Relaxed structures from a DFT study of the reaction N-H* + SiMe3(NC4H8) → N-SiMe3* + pyrrolidine (first ligand exchange) on β-Si3N4(0001) with 6.0 NH2 and 6.0 NH per nm²

They can include metastable forms and reference structures, such as a clean host or a free molecule. Learned potentials proposed many of the starting structures, and made any amorphous part.

A slab (C7H62N70Si46), relaxed in r2SCAN+rVV10 with the first 60 atoms held:
185
Lattice="13.1581 0 0 -6.5791 11.3953 0 0 0 27.5" pbc="T T F"
H 10.907 0.976 6
H 6.859 1.361 6
H 1.971 1.461 6
H 4.328 4.775 6
H 0.28 5.159 6
H 8.55 5.26 6
H -2.251 8.573 6
H 6.859 8.958 6
H 1.971 9.058 6
H 4.546 1.866 6.36
H -0.657 2.727 6.36
H 9.269 3.005 6.359
H -2.033 5.664 6.36
H 5.922 6.525 6.36
H 2.689 6.803 6.359
H 4.546 9.463 6.36
H -0.657 10.323 6.36
H -3.89 10.602 6.359
N 8.772 0 7.197
Si 10.487 0.212 7.197
Si 7.731 1.379 7.197
Si 1.52 2.207 7.197
N -0.203 2.392 7.197
N 4.609 2.426 7.197
N 8.752 2.779 7.197
N 2.193 3.798 7.197
Si 3.908 4.011 7.197
Si 1.152 5.177 7.197
Si 8.099 6.006 7.197
N -1.97 6.225 7.197
N 6.376 6.191 7.197
N 2.173 6.577 7.197
N -4.386 7.597 7.197
Si -2.672 7.809 7.197
Si 7.731 8.975 7.197
Si 1.52 9.804 7.197
N -0.203 9.989 7.197
N 4.609 10.023 7.197
N -4.406 10.375 7.197
N 4.386 0 8.649
N 10.985 1.02 8.649
N 1.97 1.372 8.649
N 6.783 1.406 8.649
Si 5.059 1.591 8.649
Si -1.152 2.42 8.649
Si 9.251 3.586 8.649
N -2.193 3.799 8.649
N 4.406 4.818 8.649
N 0.203 5.205 8.649
N 8.549 5.171 8.649
Si -1.52 5.389 8.649
Si 5.427 6.218 8.649
Si 2.672 7.384 8.649
N 4.386 7.597 8.649
N -2.173 8.617 8.649
N 1.97 8.969 8.649
N 6.782 9.003 8.649
Si 5.059 9.188 8.649
Si -1.152 10.017 8.649
Si -3.908 11.183 8.649
N 8.772 -0.001 10.132
Si 10.493 0.2 10.102
Si 7.738 1.39 10.102
Si 1.506 2.207 10.102
N -0.219 2.392 10.094
N 4.617 2.413 10.094
N 8.76 2.792 10.094
N 2.193 3.798 10.132
Si 3.914 3.999 10.102
Si 1.159 5.189 10.102
Si 8.085 6.007 10.102
N -1.962 6.211 10.094
N 6.36 6.191 10.094
N 2.181 6.59 10.094
N -4.386 7.597 10.134
Si -2.665 7.797 10.102
Si 7.738 8.987 10.102
Si 1.506 9.804 10.103
N -0.219 9.989 10.094
N 4.618 10.009 10.095
N -4.398 10.389 10.094
N 4.386 0 11.647
N 10.991 1.002 11.555
N 1.952 1.375 11.556
N 6.795 1.422 11.555
Si 5.076 1.587 11.555
Si -1.163 2.407 11.556
Si 9.247 3.601 11.555
N -2.193 3.797 11.647
N 4.413 4.8 11.556
N 0.215 5.218 11.556
N 8.53 5.174 11.556
Si -1.505 5.384 11.555
Si 5.415 6.208 11.556
Si 2.667 7.4 11.555
N 4.386 7.598 11.648
N -2.166 8.598 11.557
N 1.949 8.972 11.558
N 6.795 9.018 11.557
Si 5.074 9.185 11.558
Si -1.162 10.006 11.556
Si -3.911 11.198 11.556
N -0.156 2.421 12.937
N 4.561 2.451 12.937
N 8.755 2.727 12.938
N -2.021 6.246 12.937
N 6.421 6.222 12.938
N 2.183 6.513 12.934
N -0.158 10.026 12.937
N 4.558 10.048 12.941
N -4.4 10.319 12.938
Si 10.475 0.228 13.018
Si 7.724 1.365 13.019
Si 1.538 2.207 13.019
Si 3.898 4.024 13.018
Si 1.145 5.157 13.018
Si 8.115 6.007 13.019
Si -2.681 7.821 13.018
Si 7.726 8.959 13.018
Si 1.537 9.806 13.024
N 8.771 0.003 13.185
N 2.194 3.796 13.185
N -4.385 7.595 13.184
H 4.143 1.818 13.619
H 9.513 2.679 13.618
H -0.495 3.099 13.619
H -2.443 5.614 13.617
H 2.946 6.458 13.609
H 6.083 6.901 13.619
H 4.119 9.416 13.612
H -3.643 10.273 13.619
H -0.493 10.717 13.608
N 10.921 1.136 14.419
N 6.719 1.297 14.422
N 2.098 1.373 14.427
N 4.34 4.926 14.427
N 0.141 5.091 14.424
N 8.671 5.173 14.427
N -2.231 8.723 14.423
N 6.722 8.895 14.425
N 2.093 8.96 14.416
H -0.539 5.829 14.54
H 1.823 7.987 14.471
H -1.248 8.934 14.528
H 6.05 9.642 14.534
H 1.789 0.42 14.556
H 11.902 1.338 14.552
H 6.047 2.039 14.557
H 8.36 4.22 14.552
H 5.321 5.133 14.551
H 10.485 0.821 15.274
H 7.202 1.069 15.28
H 2.026 1.906 15.283
H 3.923 4.587 15.282
H 0.638 4.914 15.286
H 8.585 5.704 15.282
H -2.626 8.378 15.288
H 7.22 8.717 15.286
H 1.957 9.428 15.31
H 4.43 9.887 16.137
H 0.169 7.573 16.217
H -0.768 10.638 16.16
H 8.883 0.303 16.511
H 3.066 8.063 16.872
C 4.346 9.796 17.224
C -0.817 10.566 17.249
C 0.094 7.616 17.306
N 1.997 9.811 17.432
H 11.084 0.589 17.457
H -1.838 10.275 17.512
C 2.448 11.21 17.488
H -0.906 7.276 17.588
C 3.153 8.909 17.56
H 5.288 9.406 17.612
H 5.923 0.174 17.653
H 0.808 6.9 17.721
C 3.936 11.133 17.835
Si 0.409 9.343 17.944
H 8.468 0.404 18.224
H 3.254 8.507 18.581
H 4.062 11.1 18.922
C 0.267 9.337 19.816
H -0.736 9.052 20.142
H 0.477 10.326 20.231
H 0.972 8.634 20.266

A slab (C7H62N70Si46), relaxed in r2SCAN+rVV10 with the first 60 atoms held:
185
Lattice="13.1581 0 0 -6.5791 11.3953 0 0 0 27.5" pbc="T T F"
H 10.907 0.976 6
H 6.859 1.361 6
H 1.971 1.461 6
H 4.328 4.775 6
H 0.28 5.159 6
H 8.55 5.26 6
H -2.251 8.573 6
H 6.859 8.958 6
H 1.971 9.058 6
H 4.546 1.866 6.36
H -0.657 2.727 6.36
H 9.269 3.005 6.359
H -2.033 5.664 6.36
H 5.922 6.525 6.36
H 2.689 6.803 6.359
H 4.546 9.463 6.36
H -0.657 10.323 6.36
H -3.89 10.602 6.359
N 8.772 0 7.197
Si 10.487 0.212 7.197
Si 7.731 1.379 7.197
Si 1.52 2.207 7.197
N -0.203 2.392 7.197
N 4.609 2.426 7.197
N 8.752 2.779 7.197
N 2.193 3.798 7.197
Si 3.908 4.011 7.197
Si 1.152 5.177 7.197
Si 8.099 6.006 7.197
N -1.97 6.225 7.197
N 6.376 6.191 7.197
N 2.173 6.577 7.197
N -4.386 7.597 7.197
Si -2.672 7.809 7.197
Si 7.731 8.975 7.197
Si 1.52 9.804 7.197
N -0.203 9.989 7.197
N 4.609 10.023 7.197
N -4.406 10.375 7.197
N 4.386 0 8.649
N 10.985 1.02 8.649
N 1.97 1.372 8.649
N 6.783 1.406 8.649
Si 5.059 1.591 8.649
Si -1.152 2.42 8.649
Si 9.251 3.586 8.649
N -2.193 3.799 8.649
N 4.406 4.818 8.649
N 0.203 5.205 8.649
N 8.549 5.171 8.649
Si -1.52 5.389 8.649
Si 5.427 6.218 8.649
Si 2.672 7.384 8.649
N 4.386 7.597 8.649
N -2.173 8.617 8.649
N 1.97 8.969 8.649
N 6.782 9.003 8.649
Si 5.059 9.188 8.649
Si -1.152 10.017 8.649
Si -3.908 11.183 8.649
N 8.772 0 10.132
Si 10.493 0.2 10.102
Si 7.738 1.39 10.102
Si 1.506 2.208 10.102
N -0.219 2.392 10.094
N 4.617 2.413 10.094
N 8.76 2.792 10.095
N 2.193 3.799 10.132
Si 3.914 3.999 10.102
Si 1.159 5.189 10.102
Si 8.085 6.006 10.102
N -1.962 6.211 10.095
N 6.361 6.19 10.094
N 2.181 6.59 10.094
N -4.386 7.597 10.132
Si -2.665 7.798 10.102
Si 7.737 8.987 10.102
Si 1.506 9.804 10.103
N -0.219 9.989 10.094
N 4.618 10.01 10.094
N -4.398 10.389 10.094
N 4.386 0 11.648
N 10.991 1.002 11.556
N 1.952 1.375 11.556
N 6.795 1.421 11.556
Si 5.076 1.587 11.555
Si -1.163 2.409 11.555
Si 9.245 3.601 11.558
N -2.194 3.798 11.649
N 4.413 4.8 11.556
N 0.215 5.219 11.556
N 8.53 5.174 11.557
Si -1.505 5.385 11.556
Si 5.416 6.207 11.556
Si 2.667 7.401 11.555
N 4.386 7.596 11.647
N -2.167 8.6 11.556
N 1.95 8.972 11.557
N 6.794 9.018 11.557
Si 5.074 9.184 11.557
Si -1.162 10.007 11.556
Si -3.912 11.198 11.556
N -0.154 2.427 12.934
N 4.559 2.452 12.936
N 8.754 2.724 12.941
N -2.019 6.25 12.939
N 6.42 6.22 12.939
N 2.183 6.514 12.933
N -0.158 10.023 12.939
N 4.555 10.045 12.938
N -4.403 10.321 12.938
Si 10.477 0.226 13.019
Si 7.722 1.362 13.02
Si 1.539 2.208 13.018
Si 3.898 4.025 13.018
Si 1.145 5.158 13.017
Si 8.115 6.007 13.02
Si -2.683 7.824 13.016
Si 7.723 8.96 13.02
Si 1.538 9.805 13.024
N 8.772 0.002 13.19
N 2.195 3.797 13.185
N -4.386 7.596 13.184
H 4.143 1.818 13.618
H 9.511 2.676 13.622
H -0.493 3.103 13.617
H -2.444 5.617 13.617
H 2.945 6.461 13.609
H 6.082 6.9 13.619
H 4.119 9.412 13.61
H -3.649 10.278 13.621
H -0.494 10.711 13.612
N 10.941 1.131 14.416
N 6.706 1.292 14.417
N 2.096 1.374 14.427
N 4.338 4.927 14.428
N 0.143 5.093 14.425
N 8.676 5.175 14.428
N -2.241 8.728 14.425
N 6.721 8.891 14.426
N 2.095 8.958 14.414
H 11.927 1.338 14.507
H 6.04 2.04 14.548
H -0.538 5.83 14.543
H 1.816 7.987 14.47
H -1.261 8.945 14.542
H 1.78 0.424 14.559
H 8.369 4.221 14.558
H 5.318 5.134 14.558
H 6.049 9.634 14.555
H 10.566 0.774 15.283
H 7.178 1.058 15.279
H 2.024 1.91 15.281
H 3.913 4.595 15.282
H 0.641 4.907 15.285
H 8.601 5.707 15.283
H -2.649 8.376 15.28
H 7.21 8.683 15.286
H 1.958 9.428 15.306
H -0.014 7.639 16.147
H 4.278 9.844 16.115
H -0.157 10.399 16.391
H 8.881 1.055 16.453
H 2.28 7.697 16.867
C 0.119 7.695 17.231
C 4.396 9.916 17.198
H -1.727 8.891 17.408
N 1.516 9.598 17.438
C 0.119 10.066 17.403
H 5.251 10.565 17.409
C 9.078 0.943 17.522
C 1.547 8.131 17.556
H 4.646 8.916 17.563
H -0.133 6.723 17.657
H 9.935 1.578 17.76
C -0.709 8.846 17.798
Si 2.837 10.562 18.001
H 8.217 1.347 18.06
H -0.048 10.911 18.079
H 1.817 7.809 18.574
H -0.764 8.766 18.888
C 3.034 10.479 19.865
H 3.214 9.455 20.202
H 3.878 11.086 20.202
H 2.14 10.844 20.377

A slab (C7H62N70Si46), relaxed in r2SCAN+rVV10 with the first 60 atoms held:
185
Lattice="13.1581 0 0 -6.5791 11.3953 0 0 0 27.5" pbc="T T F"
H 10.907 0.976 6
H 6.859 1.361 6
H 1.971 1.461 6
H 4.328 4.775 6
H 0.28 5.159 6
H 8.55 5.26 6
H -2.251 8.573 6
H 6.859 8.958 6
H 1.971 9.058 6
H 4.546 1.866 6.36
H -0.657 2.727 6.36
H 9.269 3.005 6.359
H -2.033 5.664 6.36
H 5.922 6.525 6.36
H 2.689 6.803 6.359
H 4.546 9.463 6.36
H -0.657 10.323 6.36
H -3.89 10.602 6.359
N 8.772 0 7.197
Si 10.487 0.212 7.197
Si 7.731 1.379 7.197
Si 1.52 2.207 7.197
N -0.203 2.392 7.197
N 4.609 2.426 7.197
N 8.752 2.779 7.197
N 2.193 3.798 7.197
Si 3.908 4.011 7.197
Si 1.152 5.177 7.197
Si 8.099 6.006 7.197
N -1.97 6.225 7.197
N 6.376 6.191 7.197
N 2.173 6.577 7.197
N -4.386 7.597 7.197
Si -2.672 7.809 7.197
Si 7.731 8.975 7.197
Si 1.52 9.804 7.197
N -0.203 9.989 7.197
N 4.609 10.023 7.197
N -4.406 10.375 7.197
N 4.386 0 8.649
N 10.985 1.02 8.649
N 1.97 1.372 8.649
N 6.783 1.406 8.649
Si 5.059 1.591 8.649
Si -1.152 2.42 8.649
Si 9.251 3.586 8.649
N -2.193 3.799 8.649
N 4.406 4.818 8.649
N 0.203 5.205 8.649
N 8.549 5.171 8.649
Si -1.52 5.389 8.649
Si 5.427 6.218 8.649
Si 2.672 7.384 8.649
N 4.386 7.597 8.649
N -2.173 8.617 8.649
N 1.97 8.969 8.649
N 6.782 9.003 8.649
Si 5.059 9.188 8.649
Si -1.152 10.017 8.649
Si -3.908 11.183 8.649
N 8.772 0 10.131
Si 10.494 0.2 10.102
Si 7.738 1.391 10.101
Si 1.507 2.207 10.102
N -0.218 2.393 10.094
N 4.617 2.413 10.095
N 8.759 2.792 10.094
N 2.193 3.798 10.135
Si 3.914 3.999 10.102
Si 1.158 5.189 10.103
Si 8.085 6.006 10.102
N -1.962 6.211 10.095
N 6.36 6.19 10.094
N 2.181 6.59 10.094
N -4.385 7.597 10.133
Si -2.664 7.797 10.104
Si 7.739 8.988 10.103
Si 1.506 9.805 10.1
N -0.22 9.988 10.094
N 4.618 10.011 10.094
N -4.398 10.389 10.095
N 10.991 1.004 11.555
N 1.951 1.376 11.557
N 6.795 1.421 11.557
Si 5.075 1.587 11.557
Si -1.163 2.411 11.555
Si 9.246 3.602 11.555
N -2.194 3.799 11.648
N 4.412 4.801 11.557
N 0.215 5.219 11.558
N 8.529 5.174 11.557
Si -1.506 5.387 11.558
Si 5.416 6.207 11.555
Si 2.669 7.399 11.554
N 4.387 7.598 11.646
N -2.166 8.597 11.561
N 1.956 8.973 11.552
N 6.796 9.017 11.557
Si 5.076 9.185 11.555
Si -1.162 10.003 11.557
Si -3.912 11.198 11.558
N 4.387 -0.001 11.652
N -0.158 2.423 12.937
N 4.563 2.454 12.939
N 8.758 2.719 12.935
N -2.026 6.247 12.94
N 6.42 6.223 12.937
N 2.177 6.521 12.935
N -0.144 10.029 12.931
N 4.562 10.051 12.934
N -4.403 10.319 12.94
Si 10.481 0.229 13.018
Si 7.726 1.36 13.018
Si 1.535 2.21 13.019
Si 3.897 4.027 13.02
Si 1.144 5.162 13.02
Si 8.114 6.005 13.021
Si -2.682 7.825 13.031
Si 7.721 8.96 13.023
Si 1.549 9.806 13.014
N 8.778 0.001 13.186
N 2.192 3.799 13.186
N 8.769 7.596 13.201
H 4.142 1.82 13.619
H 9.519 2.67 13.612
H -0.499 3.096 13.623
H -2.443 5.612 13.621
H 2.933 6.48 13.618
H 6.08 6.903 13.616
H 4.141 9.417 13.614
H -3.64 10.264 13.614
H -0.477 10.72 13.603
N 10.921 1.13 14.427
N 6.722 1.287 14.425
N 2.096 1.374 14.422
N 4.339 4.93 14.427
N 0.141 5.104 14.428
N 8.663 5.145 14.417
N -2.204 8.746 14.403
N 6.706 8.903 14.42
H -1.222 8.982 14.448
N 2.121 8.968 14.413
H 8.363 4.183 14.497
H -0.527 5.854 14.544
H 6.034 9.647 14.538
H 1.785 0.423 14.563
H 11.9 1.331 14.57
H 6.054 2.031 14.567
H 5.319 5.136 14.558
H 1.8 8.021 14.555
H 10.479 0.812 15.279
H 7.209 1.051 15.279
H 2.074 1.907 15.279
H 3.906 4.611 15.282
H 0.639 4.917 15.288
H 8.552 5.639 15.29
H -2.549 8.499 15.322
H 7.174 8.679 15.286
H 2.08 9.503 15.269
H 4.074 0.151 15.986
H 8.722 7.537 15.985
H 0.078 9.934 16.164
H -2.71 6.164 16.642
H -4.359 9.716 16.924
C 4.188 0.357 17.054
C 8.79 7.518 17.075
H 4.808 1.252 17.151
C 0.119 10.023 17.252
H 3.203 0.595 17.464
C -3.182 6.626 17.512
H 7.829 7.174 17.463
H 0.782 10.858 17.5
C -4.007 8.922 17.587
N -2.551 8.901 17.64
H 0.578 9.114 17.648
Si -1.593 10.321 17.937
H -1.162 7.354 18.011
H 9.67 5.823 18.183
C -2.209 7.599 18.201
H -4.459 9.087 18.581
H -2.367 7.571 19.293
C -1.464 10.694 19.771
H 5.712 0.197 19.952
H -2.448 10.861 20.214
H -0.991 9.872 20.315

A slab (C7H62N70Si46), relaxed in r2SCAN+rVV10 with the first 60 atoms held:
185
Lattice="13.1581 0 0 -6.5791 11.3953 0 0 0 27.5" pbc="T T F"
H 10.907 0.976 6
H 6.859 1.361 6
H 1.971 1.461 6
H 4.328 4.775 6
H 0.28 5.159 6
H 8.55 5.26 6
H -2.251 8.573 6
H 6.859 8.958 6
H 1.971 9.058 6
H 4.546 1.866 6.36
H -0.657 2.727 6.36
H 9.268 3.005 6.359
H -2.033 5.664 6.36
H 5.922 6.525 6.36
H 2.69 6.803 6.359
H 4.546 9.463 6.36
H -0.657 10.323 6.36
H -3.89 10.602 6.359
N 8.772 0 7.197
Si 10.487 0.212 7.197
Si 7.731 1.378 7.197
Si 1.52 2.207 7.197
N -0.203 2.392 7.197
N 4.609 2.426 7.197
N 8.752 2.779 7.197
N 2.193 3.798 7.197
Si 3.908 4.011 7.197
Si 1.152 5.177 7.197
Si 8.099 6.006 7.197
N -1.97 6.225 7.197
N 6.376 6.19 7.197
N 2.173 6.577 7.197
N -4.386 7.597 7.197
Si -2.672 7.809 7.197
Si 7.731 8.975 7.197
Si 1.52 9.804 7.197
N -0.203 9.989 7.197
N 4.609 10.023 7.197
N -4.406 10.375 7.197
N 4.386 0 8.649
N 10.985 1.02 8.649
N 1.97 1.372 8.649
N 6.782 1.406 8.649
Si 5.059 1.591 8.649
Si -1.152 2.42 8.649
Si 9.251 3.586 8.649
N -2.193 3.798 8.649
N 4.406 4.818 8.649
N 0.203 5.205 8.649
N 8.549 5.171 8.649
Si -1.52 5.39 8.649
Si 5.427 6.218 8.649
Si 2.672 7.384 8.649
N 4.386 7.597 8.649
N -2.173 8.617 8.649
N 1.97 8.969 8.649
N 6.782 9.003 8.649
Si 5.059 9.188 8.649
Si -1.152 10.017 8.649
Si -3.908 11.183 8.649
N 8.772 0 10.131
Si 10.493 0.2 10.103
Si 7.738 1.39 10.102
Si 1.506 2.207 10.103
N -0.219 2.391 10.095
N 4.616 2.413 10.094
N 8.759 2.792 10.094
N 2.193 3.798 10.133
Si 3.914 3.998 10.102
Si 1.159 5.189 10.102
Si 8.085 6.007 10.102
N -1.962 6.212 10.095
N 6.36 6.19 10.095
N 2.181 6.59 10.093
N -4.386 7.598 10.132
Si -2.665 7.797 10.102
Si 7.737 8.988 10.103
Si 1.505 9.804 10.103
N -0.22 9.989 10.095
N 4.618 10.01 10.096
N -4.399 10.389 10.095
N 4.385 0 11.648
N 10.989 1.002 11.557
N 1.951 1.375 11.557
N 6.794 1.422 11.556
Si 5.075 1.586 11.555
Si -1.164 2.408 11.557
Si 9.247 3.602 11.555
N -2.193 3.798 11.648
N 4.414 4.799 11.556
N 0.216 5.217 11.557
N 8.532 5.175 11.556
Si -1.504 5.385 11.556
Si 5.416 6.206 11.556
Si 2.668 7.401 11.554
N 4.387 7.598 11.649
N -2.167 8.6 11.557
N 1.949 8.972 11.557
N 6.795 9.018 11.559
Si 5.074 9.186 11.559
Si -1.163 10.007 11.557
Si -3.912 11.198 11.557
N -0.157 2.421 12.938
N 4.56 2.449 12.937
N 8.755 2.726 12.937
N -2.017 6.249 12.938
N 6.423 6.22 12.938
N 2.187 6.508 12.929
N -0.159 10.025 12.939
N 4.559 10.05 12.942
N -4.403 10.32 12.939
Si 10.474 0.229 13.022
Si 7.723 1.366 13.018
Si 1.536 2.206 13.021
Si 3.898 4.022 13.018
Si 1.146 5.156 13.018
Si 8.117 6.007 13.019
Si -2.68 7.823 13.019
Si 7.724 8.959 13.021
Si 1.537 9.806 13.024
N 8.769 0.002 13.188
N 2.194 3.794 13.187
N -4.384 7.597 13.187
H 4.145 1.816 13.62
H 9.513 2.68 13.618
H -0.499 3.093 13.624
H -2.433 5.616 13.621
H 2.954 6.448 13.598
H 6.083 6.897 13.62
H 4.126 9.416 13.615
H -3.649 10.282 13.624
H -0.497 10.71 13.615
N 10.912 1.137 14.426
N 6.72 1.309 14.425
N 2.096 1.373 14.43
N 4.341 4.927 14.421
N 0.149 5.099 14.429
N 8.677 5.175 14.428
H 1.814 7.968 14.433
N -2.232 8.719 14.431
N 2.094 8.94 14.402
N 6.722 8.89 14.43
H 6.054 2.059 14.548
H 1.776 0.425 14.566
H 11.893 1.334 14.565
H 8.365 4.224 14.563
H 5.318 5.139 14.562
H -0.518 5.848 14.556
H -1.247 8.912 14.552
H 6.055 9.638 14.559
H 10.479 0.815 15.28
H 7.221 1.115 15.281
H 2.03 1.911 15.283
H 3.89 4.646 15.28
H 0.651 4.904 15.284
H 8.611 5.712 15.282
H -2.648 8.37 15.283
H 7.221 8.69 15.286
H 1.962 9.367 15.315
H 3.541 7.16 16.064
H 4.326 10.102 16.229
H -0.511 10.629 16.187
H 0.251 7.948 16.479
H 1.705 11.312 16.857
C 3.487 7.08 17.152
C 4.399 10.006 17.315
C -0.34 10.633 17.267
H 2.707 6.355 17.403
H 4.438 6.668 17.502
C 0.421 8.387 17.474
H -1.707 8.925 17.499
N 1.591 9.279 17.456
H 5.42 9.699 17.554
C 1.157 10.677 17.565
H 5.7 0.088 17.687
H 4.242 10.992 17.76
Si 3.167 8.745 17.932
C -0.747 9.29 17.867
H 0.551 7.557 18.177
H 1.334 11.091 18.571
H -0.809 9.368 18.956
C 3.304 8.597 19.798
H 4.306 8.289 20.106
H 2.599 7.856 20.187
H 3.086 9.548 20.29

A slab (C3H53N69Si46), relaxed in r2SCAN+rVV10 with the first 60 atoms held:
171
Lattice="13.1581 0 0 -6.5791 11.3953 0 0 0 27.5" pbc="T T F"
H 10.907 0.976 6
H 6.859 1.361 6
H 1.971 1.461 6
H 4.328 4.775 6
H 0.28 5.159 6
H 8.55 5.26 6
H -2.251 8.573 6
H 6.859 8.958 6
H 1.971 9.058 6
H 4.546 1.866 6.36
H -0.657 2.727 6.36
H 9.269 3.005 6.359
H -2.033 5.664 6.36
H 5.922 6.525 6.36
H 2.689 6.803 6.359
H 4.546 9.463 6.36
H -0.657 10.323 6.36
H -3.89 10.602 6.359
N 8.772 0 7.197
Si 10.487 0.212 7.197
Si 7.731 1.379 7.197
Si 1.52 2.207 7.197
N -0.203 2.392 7.197
N 4.609 2.426 7.197
N 8.752 2.779 7.197
N 2.193 3.798 7.197
Si 3.908 4.011 7.197
Si 1.152 5.177 7.197
Si 8.099 6.006 7.197
N -1.97 6.225 7.197
N 6.376 6.191 7.197
N 2.173 6.577 7.197
N -4.386 7.597 7.197
Si -2.672 7.809 7.197
Si 7.731 8.975 7.197
Si 1.52 9.804 7.197
N -0.203 9.989 7.197
N 4.609 10.023 7.197
N -4.406 10.375 7.197
N 4.386 0 8.649
N 10.985 1.02 8.649
N 1.97 1.372 8.649
N 6.783 1.406 8.649
Si 5.059 1.591 8.649
Si -1.152 2.42 8.649
Si 9.251 3.586 8.649
N -2.193 3.799 8.649
N 4.406 4.818 8.649
N 0.203 5.205 8.649
N 8.549 5.171 8.649
Si -1.52 5.389 8.649
Si 5.427 6.218 8.649
Si 2.672 7.384 8.649
N 4.386 7.597 8.649
N -2.173 8.617 8.649
N 1.97 8.969 8.649
N 6.782 9.003 8.649
Si 5.059 9.188 8.649
Si -1.152 10.017 8.649
Si -3.908 11.183 8.649
Si 10.492 0.2 10.103
Si 7.738 1.389 10.102
Si 1.505 2.207 10.102
N -0.22 2.39 10.095
N 4.617 2.414 10.093
N 8.761 2.79 10.093
N 2.193 3.798 10.132
Si 3.914 3.999 10.101
Si 1.159 5.189 10.101
Si 8.086 6.006 10.102
N -1.962 6.211 10.094
N 6.361 6.191 10.094
N 2.181 6.592 10.094
N -4.385 7.597 10.132
Si -2.664 7.798 10.102
Si 7.738 8.987 10.101
Si 1.505 9.801 10.108
N -0.219 9.988 10.094
N 4.617 10.009 10.096
N -4.399 10.388 10.093
N 2.193 11.392 10.136
N 4.384 0.002 11.641
N 10.988 0.999 11.56
N 1.949 1.374 11.556
N 6.796 1.423 11.554
Si 5.076 1.586 11.552
Si -1.165 2.405 11.557
Si 9.246 3.6 11.554
N -2.193 3.796 11.647
N 4.412 4.801 11.555
N 0.215 5.218 11.554
N 8.532 5.174 11.555
Si -1.506 5.383 11.554
Si 5.418 6.206 11.556
Si 2.669 7.401 11.554
N -2.164 8.599 11.557
N 1.942 8.97 11.571
N 6.796 9.018 11.557
Si 5.077 9.186 11.558
Si -1.163 10.009 11.555
Si -3.912 11.198 11.553
N 4.387 7.598 11.652
N -0.158 2.417 12.938
N 4.555 2.449 12.932
N 8.755 2.723 12.934
N -2.017 6.248 12.936
N 6.425 6.219 12.937
N 2.198 6.496 12.932
N -0.163 10.04 12.935
N 4.557 10.051 12.941
N -4.399 10.32 12.936
Si 10.47 0.231 13.027
Si 7.718 1.367 13.023
Si 1.535 2.201 13.021
Si 3.895 4.019 13.014
Si 1.141 5.147 13.015
Si 8.121 6.006 13.019
Si -2.676 7.822 13.02
Si 7.731 8.958 13.016
Si 1.527 9.812 13.044
N 8.767 0.003 13.205
N 2.192 3.79 13.183
N -4.38 7.595 13.182
H 4.143 1.815 13.615
H 9.509 2.684 13.618
H -0.499 3.09 13.624
H -2.431 5.616 13.62
H 2.986 6.389 13.574
H 6.09 6.903 13.616
H 4.169 9.412 13.631
H -3.644 10.28 13.619
H -0.513 10.712 13.617
H 1.843 7.9 14.171
N 10.914 1.137 14.428
N 6.698 1.325 14.411
N 2.097 1.371 14.429
N 4.334 4.93 14.42
N 0.138 5.09 14.42
N 8.679 5.173 14.426
N -2.227 8.72 14.428
N 1.977 8.886 14.417
N 6.73 8.887 14.421
H 6.037 2.079 14.526
H 5.316 5.137 14.544
H -0.522 5.845 14.541
H 1.784 0.422 14.568
H 11.89 1.341 14.58
H 8.364 4.224 14.564
H -1.244 8.918 14.555
H 6.071 9.639 14.562
H 10.447 0.866 15.281
H 7.149 1.081 15.279
H 2.037 1.91 15.282
H 3.917 4.595 15.278
H 0.64 4.908 15.278
H 8.626 5.71 15.281
H -2.652 8.395 15.285
H 7.219 8.667 15.278
Si 2.221 9.073 16.11
H 4.478 10.139 16.143
H 4.604 8.381 16.182
H 8.413 0.098 16.508
H 2.097 6.641 16.518
H 0.294 10.614 16.514
C 4.033 9.232 16.562
H 0.505 7.376 16.721
C 1.342 10.567 16.819
C 1.571 7.513 16.918
H 4.163 9.273 17.647
H 1.377 10.539 17.911
H 1.719 7.524 18.001
